Cu2In2STe2Se (P1)

This crystal was built from Cu2In2SSe3 (C2; itself a constructed crystal) by replacing 66.7% of the Se by Te in an ordered pattern.

Method
r2SCAN: meta-GGA DFT (our DFT code), gave the structure
HSE06: hybrid DFT (VASP), at the r2SCAN geometry
PBEsol: plane-wave DFT (our DFT code), relaxed for itself

Computing times, on virtual CPUs of a shared AMD EPYC server
Method | k-points | One run
r2SCAN (our DFT code) | 5×5×5 | 3 min on 1 CPU
PBEsol (our DFT code) | 5×5×5 | 1.8 min on 1 CPU
SCAN (VASP) | 5×5×5 | not given
HSE06 (VASP) | 3×3×3 | not given
One run is the wall time to compute the 8-atom cell from scratch, at fixed geometry with those k-points, plus any analysis of its bands, orbitals and charges, which differs between methods.

Spin-orbit coupling is left out of the properties listed below, though the crystal holds Te. The formation energy's elemental references include the S8 molecule.

Structure
The crystal is triclinic (P1). Its primitive cell in extended XYZ format, in Å:
8
Lattice="6.6624 -2.9709 0.0008 6.6625 2.9711 0.0007 -2.6491 -0.0001 5.3238" pbc="T T T"
S 5.331 -1.698 2.666
Cu -0.615 -0.009 4.417
Cu 11.353 0.14 0.795
Te 6.667 1.614 0.001
Te 2.773 1.41 1.14
Se 7.912 1.406 4.166
In 7.248 -0.13 2.128
In 3.358 -0.242 3.326

Properties
Property | Method and value
Band gap (eV) | r2SCAN gives 0.34, HSE06 gives 0.94, PBEsol gives 0.07
Formation energy (eV/atom) | r2SCAN gives −0.469, PBEsol gives −0.327
Volume per atom (Å³) | r2SCAN gives 26.35, PBEsol gives 25.72
Bulk modulus (GPa) | PBEsol gives 59
Harmonic-mean electron mass (m_e) | r2SCAN gives 0.055
Shear modulus (GPa) | PBEsol gives 22

In r2SCAN the gap is direct; the valence edge is mainly Te p and Cu d.

Stability
At 0 K, r2SCAN finds no imaginary vibration at the zone centre. Its r2SCAN energy of mixing from Cu2In2SSe3 and Cu2In2STe3 in the C2 structure is +3 meV/atom.